Relaxed point defects in Ba3Ta4O12F2 (R-3m)

Each is one defect in a periodic cell, named by the atoms that it adds and removes. Nearby atoms may have rearranged, and its site needn't be the most stable one. Unless it was free, the lattice is the bulk crystal's, which may come from another functional.

O in place of one Ta atom (Ba12F8O49Ta15, charge +2, atomic moments summing to 2.6 μB), loosely relaxed in r2SCAN:
84
Lattice="0 8.8138 6.1054 7.6329 -4.4069 6.1054 7.6329 4.4069 -6.1054" pbc="T T T"
F 8.177 4.619 -4.212
Ba 7.608 2.378 -3.203
O 5.188 3.022 -1.918
O 9.948 2.961 -1.912
O 7.661 7.184 -1.926
O 6.181 5.337 -0.55
O 7.469 2.819 -0.371
O 8.882 5.134 -0.33
Ta 13.155 3.329 -0.075
Ta 5.514 3.652 -0.103
Ta 9.297 3.206 0.008
Ta 7.53 6.63 0.01
Ta 9.395 9.751 -0.002
Ta 11.31 -0.05 0.107
O 12.745 1.405 0.253
O 11.367 3.771 0.33
O 3.743 4.168 0.263
O 9.075 7.942 0.318
O 7.613 10.36 0.348
O 10.004 1.384 0.401
O 6.31 8.047 0.433
O 4.366 1.738 0.524
O 3.049 1.764 0.661
O 3.582 -0.69 1.827
O 6.117 3.606 1.807
O 11.432 -0.524 1.936
O 8.971 3.526 1.929
O 1.411 3.576 1.924
O 13.802 3.584 1.854
O 7.569 6.03 1.906
O 9.96 10.082 1.902
O 5.227 10.204 1.921
F 8.077 -0.199 2.038
F 4.219 6.633 2.012
F 11.633 6.691 1.965
Ba 5.917 0.863 2.517
Ba 13.589 1.043 2.727
Ba 2.08 7.608 2.808
Ba 3.809 4.424 3.035
Ta 7.524 4.377 3.048
Ba 11.414 4.43 2.972
Ta 15.177 4.398 3.022
Ba 9.562 7.588 3.015
Ta 11.327 10.818 3.13
Ta 3.741 10.873 3.145
Ba 9.729 1.201 3.207
Ba 13.489 7.728 3.242
Ba 2.195 1.211 3.428
Ba 5.86 7.856 3.398
F 4.4 2.202 3.952
F 11.841 2.228 4.001
O 3.776 9.3 4.044
O 5.133 -1.367 4.071
O 7.532 2.721 4.129
F 7.929 9.077 4.085
O 6.153 5.175 4.212
O 8.974 5.183 4.153
O 13.8 5.189 4.185
O 1.38 5.258 4.171
O 11.368 9.27 4.186
O 9.99 -1.427 4.26
O 6.217 0.744 5.636
O 3.75 5.382 5.632
O 7.622 -1.558 5.723
O 8.943 0.871 5.712
O 11.389 4.962 5.725
O 10.029 7.344 5.698
O 12.746 7.345 5.763
Ta 9.368 -0.898 6.081
Ta 7.406 2.217 6.057
Ta 9.5 5.466 6.085
Ta 13.234 5.491 6.133
O 5.863 7.383 6.051
O 2.248 7.617 6.114
Ta 5.648 5.451 6.171
O 8.877 3.608 6.427
O 6.139 3.565 6.522
O 7.568 5.889 6.532
O 3.387 8.088 6.505
O 7.571 1.612 7.982
O 9.976 5.773 7.989
O 5.131 5.657 8.083
Ba 7.623 6.471 9.26
F 7.968 4.248 10.334

O in place of one Ta atom (Ba12F8O49Ta15, charge +4, atomic moments summing to 0.9 μB), loosely relaxed in r2SCAN:
84
Lattice="0 8.8138 6.1054 7.6329 -4.4069 6.1054 7.6329 4.4069 -6.1054" pbc="T T T"
F 8.006 4.511 -4.152
Ba 5.883 5.47 -3.198
Ba 7.62 2.303 -3.044
O 5.191 3.081 -1.956
O 9.997 2.987 -1.901
O 7.627 7.179 -1.878
O 7.603 2.849 -0.373
O 6.182 5.206 -0.422
O 3.652 0.712 -0.293
O 8.926 5.179 -0.334
Ta 5.68 3.284 -0.031
Ta 9.485 3.293 -0.017
Ta 13.26 3.284 -0.038
Ta 7.459 6.51 0.022
Ta 9.181 9.71 0.084
O 2.623 1.331 0.184
O 5.438 1.383 0.185
O 12.806 1.402 0.338
O 11.44 3.789 0.344
O 10.072 1.43 0.387
O 3.786 3.569 0.429
O 8.993 7.927 0.419
O 7.525 10.4 0.448
O 6.272 8.035 0.47
O 9.99 10.184 1.814
O 11.425 -0.492 1.924
O 1.417 3.555 1.921
O 6.188 3.605 1.906
O 9.015 3.607 1.94
O 13.842 3.592 1.907
F 4.142 6.657 1.93
F 7.784 -0.142 1.991
O 7.555 6.052 1.966
F 11.714 6.736 2.019
O 5.139 10.146 1.992
O 3.794 -0.544 2.057
Ba 5.782 1.015 2.888
Ta 3.769 -2.101 2.955
Ta 11.384 -2.024 2.986
Ba 3.824 4.438 2.953
Ta 7.6 4.389 3.04
Ba 11.45 4.452 2.986
Ba 9.636 7.644 3.03
Ba 9.586 1.19 3.058
Ta 15.2 4.366 3.068
Ba 2.14 1.195 3.284
Ba 5.848 7.833 3.28
Ba 13.55 7.751 3.336
F 11.632 2.213 4.044
O 5.253 -1.446 4.169
O 9.991 -1.31 4.187
O 7.586 2.775 4.217
O 1.42 5.226 4.231
O 9.003 5.236 4.211
O 13.829 5.191 4.245
F 7.845 8.91 4.184
O 11.451 9.319 4.17
F 4.159 2.404 4.281
O 6.163 5.255 4.286
O 3.73 9.498 4.385
O 3.759 6.879 5.387
O 3.825 5.471 5.626
O 2.536 7.298 5.635
O 6.342 0.732 5.678
O 11.384 4.923 5.73
O 10.067 7.357 5.746
O 7.667 -1.582 5.752
O 9.103 0.846 5.75
O 12.737 7.323 5.806
Ta 11.387 8.872 6.014
Ta 9.432 -0.969 6.085
Ta 7.628 2.117 6.095
Ta 9.563 5.512 6.084
Ta 5.959 5.218 6.236
Ta 13.189 5.44 6.156
O 8.897 3.635 6.474
O 6.2 3.468 6.62
O 7.608 5.979 6.558
O 5.218 5.79 7.926
O 7.669 1.602 8.034
O 10.029 5.777 8.05
Ba 9.675 3.223 8.905
Ba 7.652 6.504 9.273
F 8.042 4.28 10.413

O in place of one Ta atom (Ba12F8O49Ta15, charge -2, atomic moments summing to 0.9 μB), loosely relaxed in r2SCAN:
84
Lattice="0 8.8138 6.1054 7.6329 -4.4069 6.1054 7.6329 4.4069 -6.1054" pbc="T T T"
F 7.651 4.39 -4.177
Ba 5.731 5.51 -3.056
Ta 3.886 2.233 -3.002
Ba 7.641 2.183 -3.017
Ba 9.558 5.507 -3.022
Ta 7.646 8.745 -3
O 5.252 3.037 -1.975
O 10.04 3.018 -1.967
O 7.634 7.158 -1.975
O 7.633 2.839 -0.374
O 6.264 5.202 -0.394
O 8.994 5.19 -0.374
Ta 1.926 3.278 -0.022
Ta 5.756 9.915 -0.023
Ta 5.759 3.347 0.12
Ta 9.512 3.32 0.058
Ta 7.625 6.564 0.121
O 10.094 1.348 0.273
O 5.161 1.409 0.323
O 3.781 3.809 0.301
O 11.511 3.803 0.281
O 6.231 8.044 0.297
O 8.999 8.053 0.323
O 2.439 1.441 0.384
O 12.817 1.414 0.352
O 7.605 10.392 0.385
O 11.444 -0.574 1.892
O 3.819 -0.52 1.945
F 7.588 0.002 1.862
O 9.367 3.398 1.874
O 5.991 3.469 1.914
O 1.413 3.607 1.9
O 13.85 3.601 1.897
O 7.631 6.302 1.914
F 11.389 6.604 1.88
F 3.673 6.675 1.919
O 5.217 10.194 1.899
O 9.994 10.181 1.945
Ta 3.812 -2.196 3.043
Ba 9.535 1.071 2.955
Ba 5.751 1.172 3.04
Ba 3.829 4.449 3.013
Ba 11.465 4.386 2.981
Ba 5.682 7.669 2.993
Ba 9.482 7.67 3.05
Ba 13.299 7.717 2.992
Ba 1.849 7.75 3.186
O 7.927 4.239 3.751
O 5.267 -1.378 4.146
O 10.014 -1.389 4.143
F 11.422 2.178 4.131
O 13.841 5.244 4.142
O 11.466 9.35 4.14
F 3.817 2.234 4.185
O 7.868 2.935 4.2
O 9.022 4.936 4.204
O 1.409 5.251 4.171
O 5.924 5.393 4.207
F 7.577 8.789 4.175
O 3.796 9.379 4.169
O 7.642 -1.555 5.676
O 6.318 0.823 5.684
O 8.987 0.821 5.687
O 11.418 5.018 5.691
O 10.079 7.332 5.683
O 2.457 7.399 5.743
O 12.8 7.379 5.67
O 3.782 5.019 5.789
O 5.181 7.439 5.786
Ta 5.754 5.493 6.03
Ta 5.729 -1.061 6.066
Ta 1.94 5.48 6.117
Ta 3.867 8.804 6.113
Ta 11.47 8.836 6.07
Ta 7.706 2.181 6.247
Ta 9.607 5.507 6.24
O 6.303 3.605 6.426
O 7.662 5.956 6.431
O 9.002 3.615 6.598
O 5.23 5.794 8.037
O 7.631 1.675 8.068
O 9.999 5.78 8.068
Ba 7.594 6.633 9.121
F 7.513 4.454 10.289

O in place of one Ta atom (Ba12F8O49Ta15, charge -4, atomic moments summing to 0.9 μB), loosely relaxed in r2SCAN:
84
Lattice="0 8.8138 6.1054 7.6329 -4.4069 6.1054 7.6329 4.4069 -6.1054" pbc="T T T"
F 7.642 4.421 -4.163
Ta 11.424 2.215 -3.071
Ta 3.828 2.211 -3.045
Ba 7.605 2.207 -3.039
Ba 5.703 5.492 -3.029
Ba 9.55 5.516 -3.004
O 5.215 3.008 -1.988
O 10.019 3.018 -1.965
O 7.621 7.165 -1.961
O 7.621 2.825 -0.389
O 6.255 5.186 -0.39
O 8.984 5.187 -0.379
Ta 13.346 3.217 -0.032
Ta 9.466 9.947 -0.038
Ta 5.749 3.315 0.102
Ta 9.505 3.311 0.085
Ta 7.614 6.572 0.087
O 5.163 1.376 0.286
O 10.066 1.365 0.314
O 3.774 3.78 0.292
O 11.486 3.76 0.279
O 6.21 8.034 0.315
O 8.996 8.071 0.276
O 2.439 1.406 0.403
O 12.805 1.379 0.387
O 7.589 10.395 0.375
O 11.428 -0.567 1.919
O 3.785 -0.535 1.928
F 7.651 0.034 1.875
O 5.959 3.432 1.891
O 1.423 3.544 1.928
O 9.338 3.464 1.892
O 13.848 3.514 1.914
O 7.671 6.358 1.894
F 3.872 6.607 1.887
F 11.541 6.682 1.875
O 5.211 10.177 1.91
O 9.975 10.251 1.903
Ba 11.515 4.429 2.879
Ba 9.584 7.809 2.87
Ba 5.734 1.132 3.044
Ba 3.856 4.395 3.041
Ta 15.257 4.37 3.035
Ba 1.941 7.664 3.002
Ba 9.526 1.171 3.076
Ba 5.786 7.671 3.087
O 5.262 -1.401 4.14
O 9.986 -1.41 4.141
O 1.415 5.254 4.14
O 9.407 5.521 4.06
O 3.77 9.355 4.141
F 3.821 2.203 4.233
F 11.471 2.294 4.165
O 7.602 2.404 4.232
O 8.351 4.702 4.243
O 13.82 5.227 4.153
O 5.918 5.368 4.219
F 7.72 8.818 4.177
O 11.444 9.362 4.153
O 7.627 -1.603 5.672
O 11.417 5.002 5.713
O 2.424 7.407 5.675
O 10.056 7.398 5.746
O 12.777 7.373 5.688
O 6.214 0.729 5.808
O 9.011 0.741 5.798
O 3.743 5.016 5.785
O 5.147 7.426 5.791
Ta 7.552 2.155 6.036
Ta 5.649 5.464 6.018
Ta 9.542 -1.106 6.091
Ta 9.438 5.43 6.137
Ta 13.271 5.454 6.07
Ta 3.812 8.818 6.093
Ta 11.351 8.763 6.076
O 6.268 3.618 6.492
O 9.004 3.576 6.543
O 7.616 5.995 6.483
O 9.988 5.767 7.983
O 7.606 1.616 8.07
O 5.212 5.784 8.06
Ba 7.61 6.65 9.092
Ba 5.788 3.344 9.197
F 7.726 4.462 10.261

O in place of one Ta atom (Ba12F8O49Ta15, charge -6, atomic moments summing to 0.9 μB), loosely relaxed in r2SCAN:
84
Lattice="0 8.8138 6.1054 7.6329 -4.4069 6.1054 7.6329 4.4069 -6.1054" pbc="T T T"
F 7.503 4.838 -4.279
Ta 3.908 2.224 -3.077
O 9.978 2.975 -1.959
O 5.345 3.198 -2.032
O 7.684 7.199 -1.906
O 7.673 2.875 -0.452
O 6.265 5.247 -0.379
O 9.027 5.206 -0.418
Ta 5.748 3.187 -0.063
Ta 9.566 3.198 -0.064
Ta 1.967 3.297 -0.053
Ta 5.713 9.738 -0.061
Ta 7.646 6.494 0.01
Ta 9.631 9.638 0.144
O 11.442 3.788 0.33
O 3.816 3.859 0.296
O 6.084 7.874 0.315
O 10.075 1.399 0.36
O 12.821 1.444 0.436
O 2.203 1.534 0.365
O 7.508 10.078 0.363
O 5.332 1.54 0.463
O 8.864 7.912 0.639
O 5.25 10.25 1.798
O 11.532 -0.417 1.948
F 7.636 0.146 1.923
O 6.215 3.638 1.878
O 9.08 3.551 1.892
O 13.885 3.602 1.918
O 1.467 3.688 1.91
O 7.605 6.021 1.963
O 3.808 -0.605 2.123
F 11.194 6.818 2.107
O 10.092 9.83 2.163
F 3.238 7.287 2.44
Ba 7.703 11.301 2.608
Ba 3.767 4.867 2.837
Ba 1.985 1.121 2.932
Ba 11.412 4.52 2.902
Ba 5.613 1.117 2.989
Ta 7.629 4.341 3.035
Ba 9.577 1.122 3.053
Ta 0.075 4.451 3.058
Ba 5.652 7.817 3.081
Ba 13.271 1.275 3.191
Ba 9.285 7.748 3.431
F 3.763 2.574 3.832
F 7.441 9.299 3.955
O 10.012 -1.363 4.098
O 7.627 2.677 4.113
O 6.216 5.066 4.138
O 13.8 5.227 4.092
O 4.198 9.648 4.14
O 5.284 -1.454 4.179
F 11.326 2.418 4.232
O 9.052 5.172 4.19
O 1.444 5.206 4.273
O 11.546 9.33 4.26
Ba 2.16 8.369 4.603
O 4.334 6.72 4.997
O 7.607 -1.528 5.628
O 8.943 0.794 5.644
O 11.421 4.979 5.623
O 6.193 0.798 5.72
O 6.208 7.399 5.718
O 12.863 7.367 5.682
O 10.125 7.37 5.841
O 3.771 4.62 5.919
Ta 5.62 5.595 5.971
Ta 5.77 -1.163 6.07
Ta 7.586 2.173 6.092
Ta 11.543 8.698 6.087
Ta 9.544 5.305 6.202
O 9.075 3.48 6.385
O 6.307 3.585 6.43
O 7.712 5.767 6.548
O 1.906 7.044 6.556
O 7.62 1.636 8.019
O 5.253 5.787 7.958
O 10.062 5.76 8.062
Ba 5.723 3.311 9.026
Ba 7.635 6.68 8.977
Ta 3.823 6.593 9.073
F 7.401 4.576 10.266

Ba in place of one F atom (Ba13F7O48Ta16, charge +3), loosely relaxed in r2SCAN:
84
Lattice="0 8.8138 6.1054 7.6329 -4.4069 6.1054 7.6329 4.4069 -6.1054" pbc="T T T"
Ba 7.632 4.406 -6.003
Ta 3.813 2.201 -3.041
Ta 11.453 2.201 -3.042
Ta 7.633 8.818 -3.041
Ba 7.632 2.154 -2.904
Ba 5.681 5.533 -2.904
Ba 9.583 5.533 -2.904
O 5.265 3.039 -1.917
O 10.003 3.038 -1.915
O 7.633 7.142 -1.916
O 7.633 2.837 -0.352
O 6.272 5.192 -0.354
O 8.992 5.191 -0.353
Ta 3.841 -0.003 0.014
Ta 11.424 0.001 0.014
Ta 1.918 3.325 0.014
Ta 5.724 3.306 0.03
Ta 9.537 3.307 0.029
Ta 13.343 3.327 0.014
Ta 7.631 6.609 0.03
Ta 5.712 9.896 0.014
Ta 9.556 9.894 0.014
O 2.346 1.356 0.428
O 5.137 1.422 0.39
O 10.125 1.421 0.389
O 12.921 1.353 0.428
O 3.8 3.742 0.39
O 11.464 3.741 0.39
O 6.292 8.057 0.389
O 8.97 8.059 0.389
O 7.631 10.509 0.427
F 7.632 0.162 1.811
F 3.956 6.53 1.811
F 11.309 6.53 1.811
O 3.796 -0.552 1.948
O 11.469 -0.551 1.948
O 1.421 3.564 1.947
O 6.206 3.583 1.94
O 9.059 3.582 1.941
O 13.844 3.562 1.948
O 7.632 6.054 1.94
O 5.256 10.207 1.947
O 10.008 10.208 1.948
Ba 7.633 -2.033 2.895
Ba 2.055 7.627 2.895
Ba 13.21 7.626 2.895
Ba 5.726 1.108 3.065
Ba 9.539 1.107 3.065
Ba 3.822 4.406 3.063
Ta 7.633 4.406 3.061
Ba 11.443 4.406 3.064
Ba 5.728 7.707 3.064
Ba 9.536 7.707 3.065
O 5.238 -1.392 4.196
O 10.028 -1.392 4.195
F 3.793 2.19 4.239
F 11.472 2.191 4.241
O 7.633 2.758 4.181
O 1.414 5.232 4.196
O 6.205 5.231 4.181
O 9.061 5.232 4.181
O 13.852 5.233 4.194
F 7.632 8.84 4.241
O 3.808 9.379 4.195
O 11.458 9.379 4.195
O 7.633 -1.69 5.739
O 6.289 0.753 5.734
O 8.979 0.755 5.733
O 3.797 5.067 5.733
O 11.468 5.067 5.733
O 5.142 7.397 5.733
O 10.125 7.396 5.734
O 2.349 7.456 5.739
O 12.913 7.454 5.739
Ta 7.635 2.206 6.097
Ta 5.73 5.505 6.098
Ta 9.539 5.505 6.097
O 6.269 3.62 6.456
O 8.998 3.618 6.457
O 7.633 5.982 6.456
O 7.632 1.635 8.024
O 5.233 5.792 8.024
O 10.032 5.792 8.024
F 7.632 4.407 9.886

Ba in place of one F atom (Ba13F7O48Ta16, charge +2, atomic moments summing to 0.4 μB), loosely relaxed in r2SCAN:
84
Lattice="0 8.8138 6.1054 7.6329 -4.4069 6.1054 7.6329 4.4069 -6.1054" pbc="T T T"
Ba 7.633 4.406 -5.997
Ta 3.815 2.203 -3.046
Ta 11.45 2.202 -3.046
Ta 7.632 8.815 -3.046
Ba 7.631 2.154 -2.934
Ba 5.685 5.531 -2.935
Ba 9.584 5.535 -2.934
O 5.237 3.023 -1.903
O 10.03 3.023 -1.902
O 7.633 7.174 -1.902
O 7.632 2.835 -0.342
O 6.269 5.193 -0.342
O 8.993 5.192 -0.342
Ta 3.844 -0.002 0.008
Ta 11.422 0.003 0.008
Ta 1.92 3.325 0.008
Ta 5.728 3.31 0.022
Ta 9.531 3.31 0.02
Ta 13.341 3.327 0.008
Ta 7.63 6.604 0.022
Ta 5.713 9.895 0.008
Ta 9.556 9.892 0.008
O 2.365 1.367 0.399
O 5.139 1.42 0.392
O 10.123 1.418 0.391
O 12.903 1.364 0.4
O 3.799 3.745 0.391
O 11.465 3.743 0.391
O 6.288 8.057 0.391
O 8.972 8.059 0.392
O 7.631 10.488 0.4
F 7.632 0.188 1.847
F 3.977 6.517 1.845
F 11.283 6.515 1.846
O 3.805 -0.559 1.936
O 11.46 -0.559 1.936
O 1.418 3.576 1.936
O 6.205 3.582 1.941
O 9.06 3.582 1.941
O 13.847 3.574 1.936
O 7.632 6.056 1.941
O 5.245 10.203 1.936
O 10.02 10.204 1.936
Ba 7.633 -2.03 2.892
Ba 2.057 7.626 2.893
Ba 13.206 7.624 2.891
Ba 5.703 1.12 3.077
Ba 9.563 1.119 3.076
Ba 3.821 4.38 3.075
Ta 7.633 4.407 3.055
Ba 11.444 4.379 3.076
Ba 5.75 7.721 3.075
Ba 9.513 7.722 3.077
O 5.242 -1.386 4.186
O 10.023 -1.385 4.185
O 7.633 2.758 4.179
O 1.421 5.233 4.186
O 6.205 5.231 4.179
O 9.061 5.231 4.179
O 13.844 5.233 4.185
O 3.811 9.372 4.186
O 11.455 9.373 4.185
F 3.844 2.22 4.335
F 11.425 2.218 4.331
F 7.632 8.783 4.336
O 7.634 -1.676 5.729
O 6.29 0.758 5.729
O 8.979 0.76 5.729
O 3.802 5.065 5.729
O 11.464 5.064 5.729
O 2.361 7.449 5.73
O 5.147 7.395 5.729
O 10.122 7.394 5.729
O 12.901 7.447 5.729
Ta 7.635 2.205 6.096
Ta 5.731 5.505 6.097
Ta 9.54 5.505 6.096
O 6.268 3.619 6.453
O 8.999 3.618 6.454
O 7.633 5.984 6.454
O 7.632 1.643 8.021
O 5.239 5.788 8.021
O 10.026 5.788 8.021
F 7.631 4.406 9.805

Ba in place of one O atom (Ba13F8O47Ta16, charge +2), loosely relaxed in r2SCAN:
84
Lattice="0 8.8138 6.1054 7.6329 -4.4069 6.1054 7.6329 4.4069 -6.1054" pbc="T T T"
F 7.697 4.583 -4.34
Ba 7.621 2.377 -3.232
Ta 11.429 2.224 -3.052
O 5.225 3.021 -1.911
O 10.011 3.037 -1.921
O 7.635 7.182 -1.93
O 7.614 2.777 -0.4
O 6.276 5.218 -0.417
O 8.965 5.183 -0.371
Ba 7.565 0.039 0.014
Ta 11.449 0.007 -0.003
Ta 9.499 3.318 0.005
Ta 13.298 3.334 0.026
Ta 5.66 3.426 -0.015
Ta 7.642 6.632 -0.01
Ta 9.528 9.898 -0.01
O 6.259 8.042 0.345
O 7.615 10.391 0.345
O 2.496 1.437 0.401
O 9.979 1.382 0.399
O 12.753 1.431 0.384
O 3.82 3.731 0.401
O 11.414 3.762 0.392
O 8.999 8.026 0.366
F 3.7 6.47 1.764
F 11.615 6.517 1.804
O 3.798 -0.553 1.911
O 11.434 -0.546 1.938
O 1.41 3.593 1.941
O 6.195 3.598 1.91
O 9.036 3.587 1.936
O 13.816 3.585 1.939
O 7.613 6.054 1.91
O 5.217 10.21 1.914
O 10.014 10.211 1.91
F 7.651 -0.01 2.532
Ba 5.57 7.638 2.874
Ba 9.691 7.626 2.882
Ba 13.395 1.107 3.007
Ta 11.422 -2.187 3.056
Ba 1.923 1.135 3.084
Ba 3.796 4.379 3.084
Ta 7.605 4.415 3.053
Ba 11.44 4.404 3.074
Ta 15.244 4.42 3.059
Ba 13.357 7.723 3.075
Ba 5.586 1.182 3.234
Ba 9.687 1.204 3.255
F 7.638 8.812 3.599
O 5.224 -1.366 4.2
O 10.008 -1.371 4.207
O 7.611 2.77 4.2
O 1.415 5.222 4.175
O 6.193 5.238 4.184
O 9.035 5.244 4.184
O 13.818 5.245 4.173
O 3.814 9.39 4.194
O 11.426 9.384 4.184
F 11.645 2.266 4.319
F 3.701 2.27 4.392
O 3.81 5.07 5.734
O 11.413 5.081 5.729
O 2.436 7.381 5.689
O 5.218 7.442 5.705
O 12.756 7.408 5.728
O 9.979 7.459 5.727
O 7.616 -1.572 5.776
O 6.256 0.795 5.777
O 8.986 0.8 5.776
Ta 9.463 -1.056 6.117
Ta 7.578 2.241 6.131
Ta 5.693 5.539 6.11
Ta 9.536 5.506 6.102
Ta 13.354 5.512 6.101
Ta 3.68 8.809 6.09
O 6.265 3.658 6.496
O 8.955 3.663 6.489
O 7.61 6.09 6.504
O 7.62 1.667 8.045
O 5.228 5.806 8.041
O 10.008 5.795 8.043
Ba 9.558 3.27 9.111
Ba 7.619 6.433 9.361
F 7.679 4.206 10.424

Ba in place of one O atom (Ba13F8O47Ta16, charge +4), loosely relaxed in r2SCAN:
84
Lattice="0 8.8138 6.1054 7.6329 -4.4069 6.1054 7.6329 4.4069 -6.1054" pbc="T T T"
F 7.733 4.519 -4.396
Ba 7.617 2.364 -3.207
Ta 3.801 2.213 -3.021
Ta 11.426 2.209 -3.041
Ba 9.537 5.534 -3.022
O 5.23 3.018 -1.858
O 9.994 3.023 -1.917
O 7.633 7.187 -1.926
O 6.174 5.358 -0.451
O 8.886 5.144 -0.39
O 7.511 2.73 -0.343
Ta 11.452 0.007 0.013
Ta 9.539 3.332 0.022
Ta 13.337 3.318 0.02
Ta 5.751 3.641 -0.037
Ta 7.661 6.695 -0.006
Ta 9.483 9.85 -0.006
O 2.565 1.419 0.421
O 9.973 1.379 0.391
O 12.75 1.438 0.369
O 3.871 3.681 0.42
O 11.396 3.761 0.378
O 9.053 7.994 0.362
O 6.291 8.055 0.367
O 7.62 10.356 0.367
F 3.77 6.467 1.706
F 11.639 6.506 1.81
O 11.44 -0.559 1.944
O 3.818 -0.529 1.904
O 1.413 3.592 1.944
O 6.185 3.566 1.903
O 9.029 3.59 1.935
O 13.817 3.594 1.932
O 7.61 6.046 1.891
O 5.215 10.21 1.929
O 10.018 10.217 1.891
F 7.556 0.049 2.444
Ba 13.424 1.099 2.92
Ba 5.577 7.645 2.898
Ba 9.729 7.604 2.903
Ba 3.793 4.398 3.083
Ta 7.617 4.425 3.065
Ba 11.443 4.385 3.085
Ta 15.237 4.424 3.056
Ba 9.665 1.184 3.24
Ba 5.531 1.213 3.342
F 7.664 8.794 3.625
O 5.214 -1.356 4.202
O 10.016 -1.375 4.223
F 11.653 2.209 4.249
O 7.597 2.775 4.203
O 1.409 5.221 4.18
O 9.027 5.239 4.188
O 13.822 5.242 4.189
O 6.196 5.26 4.188
O 3.818 9.386 4.248
O 11.426 9.395 4.188
F 3.622 2.316 4.432
O 11.414 5.071 5.74
O 3.805 5.158 5.715
O 2.263 7.399 5.654
O 12.765 7.411 5.74
O 9.983 7.457 5.729
O 7.631 -1.575 5.792
O 6.26 0.793 5.767
O 8.996 0.79 5.792
O 5.207 7.556 5.766
Ta 9.51 -1.084 6.142
Ta 7.611 2.216 6.126
Ta 5.701 5.497 6.127
Ta 9.536 5.503 6.118
Ta 13.327 5.527 6.104
Ta 3.539 8.623 6.069
Ba 7.698 8.776 6.091
O 6.257 3.675 6.483
O 8.947 3.664 6.475
O 7.609 6.099 6.497
O 7.612 1.663 8.038
O 5.222 5.81 8.04
O 10.021 5.795 8.049
Ba 9.578 3.248 9.025
Ba 5.744 3.325 9.193
Ba 7.625 6.467 9.343
F 7.735 4.233 10.355

Ba in place of one O atom (Ba13F8O47Ta16, charge -2), loosely relaxed in r2SCAN:
84
Lattice="0 8.8138 6.1054 7.6329 -4.4069 6.1054 7.6329 4.4069 -6.1054" pbc="T T T"
F 7.925 4.278 -4.33
Ba 5.907 5.351 -3.36
Ba 7.673 2.202 -2.939
O 5.284 3.012 -1.959
O 10.059 3.119 -1.897
O 7.604 7.181 -1.916
O 6.148 5.294 -0.416
O 7.631 2.925 -0.349
O 8.945 5.257 -0.348
Ta 5.708 3.315 -0.095
Ta 11.368 0.047 -0.015
Ta 9.55 3.416 0.032
Ba 3.818 6.679 0.044
Ta 7.548 6.708 0.032
Ta 9.362 10.031 0.063
O 12.778 1.488 0.305
O 2.485 1.481 0.403
O 5.173 1.475 0.364
O 10.047 1.501 0.387
O 3.821 3.932 0.408
O 11.443 3.87 0.386
O 8.924 8.086 0.386
O 6.157 8 0.501
Ta 5.463 10.085 0.488
O 7.561 10.403 0.516
F 7.595 -0.059 1.776
F 11.592 6.78 1.834
O 3.824 -0.516 1.928
O 11.45 -0.476 1.888
O 6.198 3.62 1.922
O 13.814 3.593 1.917
O 7.616 6.072 1.949
O 1.416 3.632 1.957
O 9.077 3.632 1.959
O 10.013 10.254 1.957
F 3.905 6.553 2.523
Ta 4.103 10.861 2.685
Ba 9.477 1.046 2.943
Ba 5.773 1.109 2.977
Ba 11.486 4.58 2.97
Ba 9.607 7.723 2.959
Ba 7.663 -2.18 3.088
Ta 3.815 -2.129 3.055
Ba 1.92 1.171 3.073
Ta 7.589 4.416 3.064
Ta 15.199 4.463 3.116
Ba 13.428 7.749 3.228
Ba 3.759 4.224 3.295
Ba 5.927 7.806 3.314
F 11.577 2.188 3.67
O 13.811 5.261 4.087
O 5.256 -1.312 4.162
O 9.866 -1.243 4.223
O 7.623 2.775 4.178
O 6.176 5.199 4.232
O 1.406 5.299 4.217
O 9.033 5.269 4.17
O 3.886 9.361 4.166
O 11.423 9.416 4.155
F 3.898 1.981 4.35
F 7.901 8.864 4.362
O 6.307 0.823 5.703
O 11.367 4.954 5.745
O 10.031 7.444 5.657
O 2.422 7.454 5.746
O 7.612 -1.527 5.77
O 9.087 0.918 5.759
O 3.788 5.063 5.806
O 5.186 7.405 5.812
O 12.756 7.497 5.806
Ta 3.816 8.857 6.037
Ta 5.733 -1.059 6.105
Ta 9.56 -1.093 6.064
Ta 7.615 2.236 6.141
Ta 9.484 5.61 6.115
Ta 5.631 5.493 6.167
O 6.278 3.637 6.534
O 9.057 3.599 6.48
O 7.612 5.974 6.522
O 7.647 1.709 8.046
O 9.967 5.775 8.022
O 5.255 5.789 8.095
Ba 9.498 3.415 9.255
F 7.659 4.501 10.489
